Relaxed crystal structures

Zn3Te2Se (Cc), relaxed in r2SCAN+rVV10:
{"group": "Cc", "cell": {"a": 7.269, "b": 12.589, "c": 7.265, "beta": 109.43}, "sites": [["Zn", "4a", 0, 0.0751, 0], ["Zn", "4a", 0.0044, 0.2396, 0.5187], ["Zn", "4a", 0.0268, 0.4165, 0.0199], ["Te", "4a", 0.3847, 0.0846, 0.1374], ["Te", "4a", 0.3854, 0.253, 0.6371], ["Se", "4a", 0.3853, 0.42, 0.1382]]}

CuZn2AlTe4 (I-42m), relaxed in r2SCAN+rVV10:
{"group": "I-42m", "cell": {"a": 6.049, "c": 12.053}, "sites": [["Cu", "2a", 0, 0, 0], ["Zn", "4d", 0, 0.5, 0.25], ["Al", "2b", 0, 0, 0.5], ["Te", "8i", 0.2457, 0.2457, 0.1226]]}
